Relaxed structures: I41/amd WB(001) on Cmcm V2B3(010)

1 cell of WB(001) on 1 of V2B3(010), with [100] along [001]; the film is strained by −3.3% and −5.0% in the plane and +4.2% along its normal. The learned potential PET-MAD placed the film on the substrate, for up to three pairs of terminations. DFT then relaxed up to 6 Å on each side of the interface, with the rest of the substrate held and the rest of the film rigid, and the same atoms of each slab alone.

The interface (18 B, 8 V and 6 W atoms), relaxed in r2SCAN+rVV10:
32
Lattice="2.9681 0 0 0 3.0202 0 0 0 43.2" pbc="T T F"
V 0.743 1.508 6.616
B 2.229 3.015 7.127
B 0.743 3.02 8.096
V 2.226 1.511 9.002
B 0.742 3.019 9.828
B 2.226 0 10.686
V 0.742 1.51 11.547
B 2.226 0 12.41
B 0.742 0 13.351
V 2.226 1.51 14.013
V 0.742 0 15.657
B 2.226 1.51 16.32
B 0.742 1.51 17.26
V 2.226 0 18.123
B 0.742 1.51 18.983
B 2.226 1.51 19.844
V 0.742 0 20.685
B 2.226 1.51 21.568
B 0.742 1.511 22.556
V 2.226 0 23.107
W 0.743 1.511 25.071
B 2.227 0.001 25.182
W 2.227 0.001 27.327
B 0.743 1.511 28.064
B 2.227 1.511 29.094
W 0.743 0.001 29.859
W 2.227 1.511 31.69
B 0.743 0.003 32.43
B 0.742 1.514 33.497
W 2.228 0.003 34.2
W 0.743 1.513 36.097
B 2.227 0.003 36.61

The strained slab of I41/amd WB(001) alone (6 B and 6 W atoms), relaxed in r2SCAN+rVV10:
12
Lattice="2.9681 0 0 0 3.0202 0 0 0 25.6" pbc="T T F"
B 2.228 0.004 6.941
W 0.744 1.514 7.456
W 2.228 0.004 9.316
B 0.744 1.515 10.043
B 2.228 1.515 11.091
W 0.744 0.005 11.836
W 2.228 1.515 13.724
B 0.744 0.007 14.464
B 0.743 1.518 15.531
W 2.228 0.007 16.234
W 0.744 1.516 18.131
B 2.228 0.006 18.644
